Relaxed structures from a DFT study of these cases:
- an O vacancy with added 2 F near the interface of amorphous Al2O3 on amorphous In3GaZn2O8
- an O vacancy near the interface of amorphous Al2O3 on amorphous In3GaZn2O8

They can include metastable forms and reference structures, such as a clean host or a free molecule. Learned potentials proposed many of the starting structures, and made any amorphous part.

A periodic cell (Al52F2Ga10In30O157Zn20, charge +1, net moment 1 μB), relaxed in HSE06:
271
Lattice="11 0 0 0 11 0 0 0 26.1985" pbc="T T T"
O 7.533 9.458 0.249
O 0.325 10.059 0.196
In 8.286 3.521 0.393
In 2.6 3.775 0.624
O 5.573 7.18 0.647
Zn 3.592 0.354 0.732
Zn 6.874 0.199 0.775
Ga 5.763 5.299 1.038
O 5.999 3.226 1.133
O 9.243 5.188 1.072
In 3.488 7.472 1.081
O 1.322 7.706 1.127
In 9.37 9.074 1.082
O 3.89 5.231 1.426
In 0.119 6.007 1.364
Zn 0.056 2.476 1.581
O 3.271 9.682 1.697
O 9.199 2.316 1.791
O 3.305 2.052 1.896
Zn 1.346 9.706 1.913
O 1.073 4.023 2.245
O 5.793 0.109 2.412
O 0.865 0.852 2.51
O 9.381 7.525 2.492
O 8.872 10.5 2.576
In 5.362 2.126 2.718
O 6.532 5.638 2.809
Zn 8.504 5.679 2.793
O 3.958 7.312 3.142
Ga 10.373 0.117 3.419
Ga 2.335 1.563 3.438
Zn 4.163 5.159 3.413
In 4.281 9.505 3.516
O 0.605 6.536 3.569
O 0.307 9.479 3.61
Zn 8.909 2.668 3.663
O 7.167 1.886 3.897
O 9.465 4.466 4.106
Ga 10.261 7.778 4.095
O 6.146 8.973 4.148
O 4.699 3.44 4.188
In 7.301 10.701 4.151
O 3.391 0.305 4.294
In 0.676 4.493 4.274
Zn 2.355 7.137 4.264
In 6.426 6.989 4.479
O 10.056 1.36 4.684
O 1.761 2.627 4.841
O 2.734 5.304 4.829
O 8.486 7.018 5.104
O 2.966 8.716 5.256
Zn 1.222 9.537 5.401
In 6.198 2.572 5.594
O 6.872 4.613 5.603
O 8.743 10.054 5.651
O 10.852 8.13 5.836
O 6.194 0.384 5.927
Zn 4.189 0.37 6.053
In 3.15 3.846 6.144
In 9.068 5.123 6.116
O 0.196 4.936 6.244
O 5.244 6.824 6.19
Zn 1.091 1.791 6.501
In 9.536 0.676 6.637
O 4.409 2.279 6.612
F 8.027 2.352 6.624
In 8.897 8.35 6.896
O 0.815 10.756 6.87
Zn 0.51 6.636 7.036
In 3.969 8.171 7.097
Zn 5.925 5.36 7.232
O 10.481 2.311 7.419
O 4.307 10.2 7.592
O 7.698 4.676 7.739
O 9.631 6.552 7.748
O 2.127 2.925 7.753
O 1.832 7.833 7.833
O 7.14 8.691 7.938
In 6.467 10.742 7.973
O 4.412 4.648 8.177
Ga 0.913 9.499 8.245
O 8.428 0.498 8.437
In 4.015 2.478 8.703
O 10.17 9.16 8.807
O 6.02 1.716 8.868
In 7.899 2.703 8.851
In 0.388 2.99 9.148
Zn 8.872 5.546 9.229
O 4.39 7.945 9.183
O 3.257 0.939 9.827
O 9.49 3.798 9.781
Zn 2.227 7.507 9.819
In 6.538 8.104 9.846
O 1.832 9.579 9.84
In 3.986 10.024 9.825
F 6.776 4.178 10.061
O 6.09 10.13 10.126
O 10.951 1.177 10.155
In 4.703 5.136 10.209
In 9.265 0.062 10.293
Ga 10.098 8.03 10.318
O 1.746 3.816 10.441
O 8.463 7.118 10.366
O 0.469 6.887 10.617
Zn 1.585 0.388 10.66
O 4.454 3.158 10.738
O 8.003 1.652 10.92
Zn 5.98 1.772 10.917
O 3.14 6.343 11.086
O 5.951 6.504 11.127
O 9.798 9.457 11.538
Ga 2.861 2.862 11.643
In 1.324 5.372 11.911
In 9.126 3.008 11.974
O 3.717 9.536 12.003
Zn 7.807 6.413 12.158
O 2.064 1.347 12.29
In 4.464 7.498 12.305
O 10.805 3.969 12.514
O 5.399 1.222 12.666
O 6.221 8.546 12.716
O 7.979 4.601 12.754
Zn 5.535 10.34 12.764
O 2.872 4.206 12.876
O 10.009 1.377 13.298
Ga 9.9 8.94 13.331
O 8.66 7.575 13.523
Ga 0.822 1.439 13.617
In 2.457 9.434 13.661
O 0.609 8.379 13.751
O 0.814 5.688 14.036
O 3.395 7.524 14.014
Ga 5.912 1.998 14.219
Al 10.941 4.208 14.245
O 5.652 3.846 14.273
Al 7.454 4.203 14.373
Zn 3.827 4.446 14.434
O 7.719 2.413 14.465
In 7.109 8.529 14.607
O 1.355 10.952 14.553
O 6.346 10.478 14.682
O 0.951 2.867 14.762
O 9.407 9.928 14.837
Al 0.723 7.104 14.984
In 9.155 1.075 15.23
O 9.489 4.436 15.258
O 7.278 5.669 15.436
O 3.064 9.382 15.721
O 5.26 1.573 15.946
O 4.043 5.781 15.927
O 10.187 7.268 15.894
Al 3.631 7.637 15.863
Al 8.954 5.99 16.043
O 5.618 7.685 15.952
O 1.915 6.888 16.224
Al 6.151 0.066 16.311
O 3.024 3.537 16.283
Al 9.751 8.977 16.331
Al 1.829 10.53 16.261
Al 5.747 5.871 16.444
Al 1.235 2.641 16.539
O 8.065 8.469 16.633
O 10.398 2.058 16.701
Al 2.376 5.202 16.71
O 7.835 0.407 16.796
O 2.081 1.142 16.867
O 0.288 9.734 16.924
Al 4.546 2.874 16.966
O 0.666 4.338 17.02
Al 9.772 3.63 17.305
O 5.72 4.196 17.257
O 5.493 9.854 17.404
Al 6.524 8.287 17.506
O 8.887 5.217 17.637
O 8.038 2.919 17.786
O 3.842 7.766 17.866
O 6.594 6.436 17.992
Al 7.254 4.473 18.137
O 2.585 10.27 18.215
Al 7.913 1.27 18.334
Al 4.077 9.417 18.345
O 4.197 2.044 18.456
O 2.538 5.323 18.457
Al 2.54 1.144 18.703
Al 0.825 9.643 18.66
O 1.427 2.594 18.757
Al 2.687 6.985 18.948
O 10.207 3.528 19.136
Al 1.082 4.395 19.065
O 6.464 0.655 19.162
O 1.312 8.031 19.162
O 6.802 8.579 19.259
O 10.135 9.127 19.252
O 9.317 0.921 19.354
O 0.038 5.792 19.448
O 0.776 0.235 19.534
Al 10.875 1.885 19.494
Al 7.195 6.849 19.707
O 7.465 4.775 19.885
Al 9.419 5.076 19.899
Al 10.643 7.475 19.901
Al 5.06 1.588 19.966
O 8.907 6.846 20.024
O 4.513 9.408 20.138
Al 9.461 10.39 20.243
Al 6.36 10.046 20.283
O 3.33 0.922 20.4
O 3.417 6.82 20.542
O 1.832 4.334 20.88
O 5.917 6.447 20.893
O 5.88 2.887 20.966
O 7.955 10.254 21.059
O 0.436 1.93 21.239
Al 6.119 4.688 21.319
Al 4.804 7.819 21.288
Al 0.936 0.217 21.427
O 5.553 0.421 21.383
O 2.062 9.857 21.547
Al 3.773 10.528 21.469
O 9.802 4.673 21.599
Al 2.92 5.529 21.626
O 0.121 7.474 21.614
O 10.396 10.433 21.715
O 6.132 8.852 21.974
Al 1.357 3.122 22.06
O 4.338 4.623 22.221
Al 6.486 1.74 22.283
Al 1.672 8.176 22.376
Al 0.073 5.785 22.483
O 3.595 8.282 22.582
Al 7.538 9.613 22.642
O 8.146 2.317 22.688
O 7.158 4.876 22.831
O 1.848 6.324 22.778
O 2.735 2.442 23.008
Al 8.803 4.122 22.958
O 0.598 4.06 23.296
O 3.954 10.942 23.282
O 0.979 0.434 23.421
Al 10.431 10.024 23.408
Al 4.121 3.425 23.504
O 8.954 8.928 23.459
O 7.02 0.112 23.573
O 5.569 2.413 23.682
O 9.796 5.916 23.744
Al 2.612 0.876 23.857
O 0.708 8.817 23.856
O 4.985 6.463 24.145
Al 8.49 1.488 24.241
Al 6.531 5.777 24.234
Al 4.106 7.924 24.206
Al 5.387 10.821 24.32
Al 9.222 7.405 24.394
O 9.799 0.329 24.553
O 9.315 3.394 24.598
O 7.529 7.135 24.826
O 5.34 9.123 24.82
Al 0.057 3.831 24.924
Al 0.495 0.602 25.34
O 4.01 3.414 25.292
O 2.784 8.053 25.346
O 2.314 0.63 25.534
Al 5.688 2.608 25.573
O 6.607 4.638 25.59
Al 0.981 8.412 25.609
O 7.451 1.802 25.662
O 5.175 0.781 25.81
O 0.406 2.32 25.836
O 10.22 7.764 25.808
Al 6.506 8.211 25.799
O 1.015 4.917 25.939

A periodic cell (Al52F2Ga10In30O157Zn20, charge +1, net moment 1 μB), relaxed in HSE06:
271
Lattice="11 0 0 0 11 0 0 0 26.1985" pbc="T T T"
O 0.303 10.09 0.147
O 7.505 9.483 0.19
In 8.214 3.579 0.345
O 5.502 7.165 0.603
Zn 3.622 0.284 0.72
Zn 6.924 0.269 0.731
In 2.545 3.67 0.697
Ga 5.673 5.276 1.029
O 9.103 5.268 1.008
In 9.382 9.213 0.962
O 5.928 3.226 1.131
In 3.438 7.47 1.104
O 1.301 7.802 1.112
In 10.903 6.25 1.216
O 3.798 5.205 1.429
Zn 10.98 2.253 1.592
O 9.126 2.358 1.689
O 3.248 9.643 1.719
O 3.323 1.926 1.859
Zn 1.306 9.81 1.943
O 5.806 0.141 2.334
O 9.412 7.593 2.304
O 8.848 10.629 2.393
O 1.284 3.425 2.497
O 0.76 0.693 2.616
In 5.265 2.137 2.741
O 6.461 5.648 2.749
Zn 8.413 5.731 2.756
O 3.921 7.244 3.175
Ga 2.188 1.678 3.392
Zn 4.021 5.122 3.423
O 0.534 6.394 3.417
Zn 8.819 2.667 3.537
O 0.269 9.386 3.644
In 4.114 9.507 3.603
Ga 10.199 10.95 3.611
O 7.059 1.956 3.885
In 7.182 10.715 3.932
O 9.424 4.452 3.972
Ga 10.239 7.717 3.954
O 4.593 3.453 4.244
Zn 2.245 7.055 4.226
O 5.987 9.034 4.247
O 3.375 0.382 4.278
In 0.599 4.386 4.286
In 6.251 6.976 4.401
O 9.936 1.432 4.67
O 8.412 7.024 4.819
O 2.575 5.244 4.855
O 1.702 2.534 4.995
O 8.805 9.999 5.054
O 2.877 8.62 5.239
Zn 1.118 9.442 5.473
In 6.205 2.701 5.634
O 6.853 4.708 5.692
O 10.817 7.934 5.729
In 8.902 5.117 5.93
O 6.841 0.664 6.12
In 3.132 3.763 6.143
Zn 3.661 0.314 6.212
O 5.22 6.845 6.185
O 10.997 4.814 6.278
In 8.97 0.768 6.402
In 8.83 8.402 6.545
Zn 1.151 1.531 6.567
O 4.407 2.126 6.619
F 8.251 2.959 6.836
O 1.727 10.688 6.897
F 10.349 10.18 6.976
Zn 0.325 6.547 7.06
In 3.905 8.144 7.055
Zn 5.906 5.379 7.247
O 10.498 1.994 7.428
O 9.276 6.519 7.537
O 4.473 10.151 7.541
O 2.06 2.825 7.808
O 1.664 7.79 7.875
O 7.315 8.849 7.853
O 4.196 4.612 7.971
In 6.469 10.824 8.041
Ga 0.907 9.582 8.265
O 8.417 0.672 8.458
In 4.012 2.518 8.699
O 6.865 4.837 8.889
O 6.024 1.794 8.956
In 7.864 2.796 9.012
In 0.407 3.13 9.145
O 4.515 7.815 9.061
Zn 8.673 5.664 9.182
O 10.299 9.282 9.179
O 9.532 3.942 9.518
In 6.644 8.062 9.686
Zn 2.094 7.519 9.838
O 1.962 9.61 9.822
In 4.054 9.922 9.805
O 3.534 0.933 9.935
O 0.125 1.178 9.903
In 4.725 5.328 9.928
O 6.131 10.06 10.121
In 9.418 0.085 10.193
O 8.498 7.201 10.434
O 1.758 3.918 10.467
Zn 1.755 0.486 10.595
Ga 10.109 8.12 10.572
O 4.539 3.354 10.681
O 0.448 6.935 10.796
Zn 5.857 1.665 10.906
O 8.083 1.719 10.946
O 3.145 6.389 11.011
O 5.985 6.524 11.075
Ga 2.953 3.018 11.621
O 9.775 9.586 11.72
In 1.309 5.404 11.966
O 3.792 9.498 12.009
O 2.103 1.493 12.229
Zn 7.78 6.515 12.21
In 9.038 2.891 12.317
In 4.497 7.433 12.291
O 10.748 3.948 12.571
O 5.446 1.169 12.675
O 7.906 4.653 12.759
O 6.249 8.454 12.819
Zn 5.585 10.266 12.774
O 2.888 4.291 12.913
O 10.1 1.318 13.389
Ga 9.93 9.006 13.453
Ga 0.93 1.479 13.621
O 8.723 7.588 13.617
In 2.516 9.398 13.661
O 0.641 8.415 13.837
O 3.436 7.494 14.02
O 0.799 5.715 14.067
Ga 5.96 1.947 14.226
O 5.644 3.789 14.322
Al 10.965 4.221 14.293
O 7.796 2.435 14.357
Al 7.391 4.242 14.374
Zn 3.84 4.455 14.477
O 1.489 10.984 14.525
In 7.148 8.532 14.675
O 6.395 10.502 14.7
O 0.992 2.887 14.795
Al 0.734 7.12 15.04
O 9.436 9.952 14.966
In 9.218 1.076 15.303
O 9.521 4.439 15.32
O 7.283 5.671 15.469
O 3.116 9.375 15.731
Al 3.664 7.633 15.875
O 5.313 1.579 15.963
O 4.072 5.783 15.961
O 10.217 7.276 15.975
O 5.641 7.688 15.996
Al 8.967 6.008 16.069
Al 6.184 0.067 16.34
O 3.055 3.547 16.31
O 1.95 6.893 16.251
Al 1.887 10.538 16.253
Al 9.784 8.976 16.438
Al 5.762 5.883 16.495
Al 1.272 2.658 16.579
O 10.435 2.079 16.745
Al 2.403 5.212 16.745
O 8.086 8.463 16.693
O 7.858 0.438 16.819
O 2.111 1.149 16.874
O 0.35 9.749 16.931
Al 4.582 2.881 16.976
O 0.697 4.363 17.032
Al 9.799 3.668 17.307
O 5.745 4.203 17.287
O 5.522 9.859 17.426
Al 6.538 8.287 17.548
O 8.902 5.244 17.668
O 8.063 2.942 17.789
O 3.869 7.768 17.893
O 6.609 6.438 18.032
Al 7.279 4.489 18.166
O 2.621 10.284 18.225
Al 7.926 1.301 18.357
Al 4.101 9.422 18.36
O 4.218 2.049 18.458
O 2.559 5.332 18.491
Al 2.562 1.155 18.71
Al 0.869 9.666 18.667
O 1.453 2.615 18.753
Al 2.704 6.999 18.971
O 10.232 3.552 19.142
Al 1.094 4.414 19.09
O 6.479 0.672 19.165
O 1.333 8.053 19.182
O 10.146 9.142 19.212
O 6.817 8.585 19.289
O 9.334 0.938 19.358
O 0.051 5.818 19.445
O 0.799 0.26 19.527
Al 10.892 1.904 19.486
Al 7.213 6.858 19.744
O 7.493 4.787 19.913
Al 9.441 5.094 19.915
Al 10.659 7.494 19.906
Al 5.072 1.6 19.972
O 8.926 6.865 20.058
O 4.527 9.419 20.147
Al 9.469 10.397 20.228
Al 6.369 10.059 20.296
O 3.345 0.936 20.403
O 3.423 6.833 20.568
O 1.803 4.364 20.916
O 5.923 6.453 20.909
O 5.886 2.903 20.962
O 7.97 10.262 21.057
O 0.434 1.956 21.235
Al 6.119 4.694 21.331
Al 4.814 7.827 21.309
Al 0.945 0.246 21.428
O 5.569 0.435 21.381
O 2.063 9.878 21.529
Al 3.776 10.535 21.467
O 9.847 4.668 21.609
Al 2.92 5.544 21.649
O 0.134 7.489 21.62
O 10.412 10.436 21.692
O 6.142 8.866 21.98
Al 1.329 3.144 22.095
O 4.332 4.622 22.219
Al 6.479 1.763 22.291
Al 1.683 8.205 22.369
Al 0.09 5.801 22.502
O 3.593 8.324 22.579
Al 7.541 9.634 22.642
O 8.142 2.342 22.683
O 7.168 4.891 22.83
O 1.856 6.351 22.803
O 2.727 2.448 22.994
Al 8.816 4.148 22.964
O 3.964 10.955 23.263
O 0.986 0.471 23.396
O 0.627 4.088 23.373
O 8.953 8.931 23.449
Al 10.421 10.029 23.382
Al 4.095 3.438 23.512
O 7.021 0.129 23.566
O 5.546 2.438 23.677
O 9.774 5.92 23.73
Al 2.629 0.886 23.849
O 0.725 8.866 23.837
O 4.971 6.478 24.068
Al 8.485 1.511 24.232
Al 6.505 5.783 24.22
Al 4.096 7.933 24.2
Al 5.389 10.819 24.31
Al 9.192 7.405 24.374
O 9.793 0.341 24.517
O 9.318 3.396 24.6
O 7.509 7.132 24.829
O 5.326 9.124 24.807
Al 0.046 3.811 24.989
Al 0.51 0.599 25.286
O 3.94 3.399 25.296
O 2.777 8.047 25.335
O 2.325 0.573 25.513
O 7.422 1.828 25.632
Al 5.633 2.611 25.571
O 6.518 4.627 25.559
Al 1.011 8.477 25.586
O 5.162 0.782 25.781
O 0.432 2.285 25.845
O 10.241 7.77 25.755
Al 6.477 8.211 25.802
O 0.895 4.85 26.152

A periodic cell (Al52F2Ga10In30O157Zn20), relaxed in HSE06:
271
Lattice="11 0 0 0 11 0 0 0 26.1985" pbc="T T T"
O 7.544 9.536 0.116
O 0.313 10.078 0.109
In 8.219 3.568 0.502
O 5.588 7.217 0.647
Zn 3.63 0.359 0.712
In 2.595 3.748 0.675
Zn 6.94 0.267 0.754
In 9.402 9.273 0.912
Ga 5.741 5.316 1.022
O 6.009 3.226 1.095
In 3.483 7.5 1.063
O 1.334 7.773 1.083
In 10.835 6.272 1.248
O 3.86 5.262 1.407
Zn 0.036 2.367 1.538
O 9.116 5.12 1.472
O 3.269 9.686 1.636
O 3.393 2.005 1.819
O 9.193 2.279 1.781
Zn 1.342 9.742 1.89
O 9.508 7.69 2.177
O 5.853 0.144 2.345
O 1.332 3.509 2.432
O 0.865 0.744 2.464
O 8.827 10.56 2.492
In 5.4 2.118 2.708
O 6.411 5.546 2.799
O 3.971 7.38 3.12
Ga 2.256 1.764 3.341
Zn 8.386 5.48 3.261
Ga 10.353 0.042 3.375
Zn 4.123 5.02 3.403
O 0.497 6.43 3.453
In 4.085 9.613 3.545
O 0.258 9.409 3.573
Zn 8.96 2.559 3.675
Ga 10.142 7.755 3.897
O 7.178 1.937 3.955
O 4.757 3.395 4.134
In 6.099 7.141 4.128
In 7.222 10.769 4.123
O 3.301 0.419 4.239
Zn 2.299 7.066 4.163
O 5.94 9.144 4.216
In 0.683 4.451 4.263
O 9.547 4.263 4.412
O 8.272 7.102 4.522
O 10.048 1.223 4.683
O 2.701 5.256 4.725
O 1.717 2.615 4.914
O 2.769 8.69 5.173
Zn 1 9.4 5.423
In 6.151 2.713 5.641
O 8.606 9.973 5.551
O 10.611 7.988 5.707
O 6.12 0.477 5.925
O 5.072 6.824 5.915
Zn 4.132 0.504 5.992
O 7.16 4.454 6.167
Zn 1.06 1.61 6.415
In 2.783 4.012 6.406
O 0.582 4.82 6.422
In 8.541 8.038 6.47
In 9.459 0.522 6.616
O 4.274 2.385 6.564
In 9.308 4.254 6.564
F 7.927 2.184 6.82
In 3.852 8.147 6.947
O 0.589 10.661 6.857
Zn 0.27 6.612 6.993
O 10.386 2.357 7.119
Zn 5.789 5.46 7.06
O 9.305 6.281 7.436
O 4.225 10.178 7.486
O 7.043 8.66 7.74
O 1.997 2.611 7.848
O 1.623 7.823 7.763
In 6.408 10.665 7.881
O 4.097 4.668 7.976
Ga 0.759 9.449 8.278
O 8.405 0.319 8.448
In 3.975 2.407 8.629
O 6.464 5.889 8.796
O 5.956 1.578 8.947
O 9.265 3.898 8.889
In 0.255 2.975 8.998
O 4.21 7.83 9.012
O 10.085 9.098 8.963
In 7.886 2.356 9.051
Zn 8.383 5.62 9.097
In 6.467 7.843 9.603
Zn 2.162 7.456 9.739
In 3.912 9.908 9.683
O 0.014 1.054 9.799
O 1.791 9.58 9.785
O 3.409 0.889 9.918
In 4.688 5.319 9.945
O 6.003 9.848 10.104
In 9.406 10.882 10.248
F 6.874 3.683 10.407
O 1.467 3.848 10.41
O 8.424 7.068 10.445
Ga 10.032 7.947 10.429
Zn 1.638 0.432 10.555
O 4.269 3.34 10.57
O 0.439 6.856 10.62
O 8.273 1.495 10.976
Zn 5.738 2.041 10.954
O 3.081 6.318 11.027
O 5.874 6.469 11.291
Ga 2.709 2.974 11.518
O 9.827 9.388 11.645
In 1.216 5.383 11.896
O 3.646 9.45 11.901
Zn 5.605 10.261 12.134
O 1.976 1.425 12.193
Zn 7.696 6.405 12.23
In 4.404 7.442 12.326
In 8.926 2.777 12.428
O 5.547 1.105 12.571
O 10.636 3.887 12.562
O 2.743 4.197 12.865
O 7.865 4.577 12.866
O 6.095 8.601 12.876
Ga 9.883 8.883 13.414
O 10.063 1.245 13.454
Ga 0.88 1.45 13.637
O 8.585 7.563 13.615
In 2.495 9.422 13.639
O 0.612 8.405 13.834
O 0.725 5.708 13.994
O 3.326 7.496 14.024
Ga 5.985 1.613 14.277
O 5.515 3.527 14.303
Al 10.932 4.194 14.26
O 7.768 2.363 14.412
Al 7.181 4.106 14.38
Zn 3.752 4.261 14.421
O 1.49 10.983 14.544
In 7.076 8.7 14.639
O 0.974 2.876 14.791
O 6.495 10.726 14.82
O 9.391 9.892 14.907
Al 0.724 7.088 15.007
In 9.204 1.017 15.357
O 9.594 4.404 15.407
O 7.223 5.52 15.491
O 3.098 9.358 15.74
Al 3.631 7.609 15.846
O 4.046 5.741 15.889
O 10.182 7.239 15.926
Al 8.923 5.964 16.022
O 5.621 7.669 15.963
O 5.325 1.553 16.101
O 1.921 6.852 16.239
O 3.039 3.509 16.305
Al 1.875 10.52 16.258
Al 9.757 8.937 16.383
Al 6.245 0.108 16.52
Al 5.716 5.865 16.48
Al 1.258 2.638 16.575
Al 2.414 5.185 16.727
O 8.053 8.458 16.653
O 10.439 2.061 16.772
O 7.954 0.38 16.945
O 2.091 1.13 16.893
O 0.315 9.73 16.916
Al 4.564 2.87 17.008
O 0.72 4.343 17.059
Al 9.802 3.685 17.26
O 5.693 4.209 17.327
O 5.517 9.817 17.439
Al 6.527 8.253 17.523
O 8.889 5.262 17.668
O 8.049 2.953 17.77
O 3.85 7.737 17.871
O 6.59 6.431 18.014
Al 7.263 4.501 18.139
O 2.605 10.266 18.231
Al 4.077 9.39 18.337
Al 7.952 1.342 18.412
O 4.177 2.067 18.508
O 2.576 5.314 18.477
Al 2.543 1.145 18.725
Al 0.844 9.659 18.651
O 1.453 2.609 18.777
Al 2.683 6.981 18.951
O 6.457 0.686 19.124
O 10.225 3.558 19.119
Al 1.091 4.41 19.052
O 1.319 8.045 19.16
O 10.141 9.148 19.231
O 6.819 8.568 19.273
O 9.333 0.982 19.431
O 0.059 5.819 19.433
O 0.788 0.258 19.515
Al 10.894 1.923 19.492
Al 7.212 6.846 19.727
O 7.482 4.785 19.896
Al 9.44 5.09 19.877
Al 10.653 7.492 19.893
Al 5.058 1.602 19.991
O 8.924 6.859 20.044
O 4.524 9.404 20.126
Al 9.478 10.412 20.236
Al 6.367 10.046 20.267
O 3.313 0.922 20.435
O 3.415 6.836 20.546
O 1.805 4.372 20.91
O 5.92 6.445 20.894
O 5.909 2.883 20.985
O 7.965 10.274 21.034
O 0.455 1.955 21.238
Al 6.133 4.685 21.322
Al 4.82 7.825 21.271
Al 0.971 0.243 21.404
O 5.567 0.421 21.355
O 2.066 9.852 21.517
Al 3.781 10.51 21.463
O 9.846 4.668 21.579
Al 2.928 5.546 21.63
O 0.135 7.482 21.606
O 10.426 10.454 21.69
O 6.152 8.855 21.957
Al 1.349 3.148 22.086
O 4.345 4.634 22.205
Al 6.517 1.727 22.316
Al 1.686 8.198 22.354
Al 0.096 5.793 22.459
O 3.615 8.31 22.56
Al 7.538 9.652 22.623
O 8.173 2.369 22.707
O 7.173 4.909 22.827
O 1.862 6.349 22.789
O 2.747 2.475 23.007
Al 8.832 4.199 22.966
O 3.972 10.952 23.254
O 1.01 0.466 23.383
O 0.618 4.092 23.351
O 8.967 8.969 23.427
Al 10.444 10.061 23.378
O 6.988 0.138 23.52
Al 4.13 3.458 23.509
O 5.58 2.457 23.679
O 9.757 5.919 23.683
Al 2.647 0.899 23.832
O 0.729 8.862 23.817
O 4.984 6.459 24.121
Al 6.54 5.802 24.228
Al 4.118 7.925 24.179
Al 8.585 1.635 24.278
Al 9.218 7.43 24.319
Al 5.395 10.814 24.304
O 9.821 0.38 24.516
O 9.32 3.443 24.642
O 7.537 7.172 24.793
O 5.337 9.12 24.796
Al 0.061 3.833 24.974
Al 0.54 0.61 25.281
O 3.998 3.442 25.293
O 2.792 8.038 25.299
O 2.344 0.602 25.496
Al 5.679 2.598 25.56
O 6.631 4.701 25.601
Al 1.018 8.434 25.559
O 7.476 1.842 25.653
O 10.262 7.735 25.708
O 5.19 0.793 25.765
O 0.446 2.305 25.801
Al 6.517 8.24 25.786
O 0.855 4.886 26.148
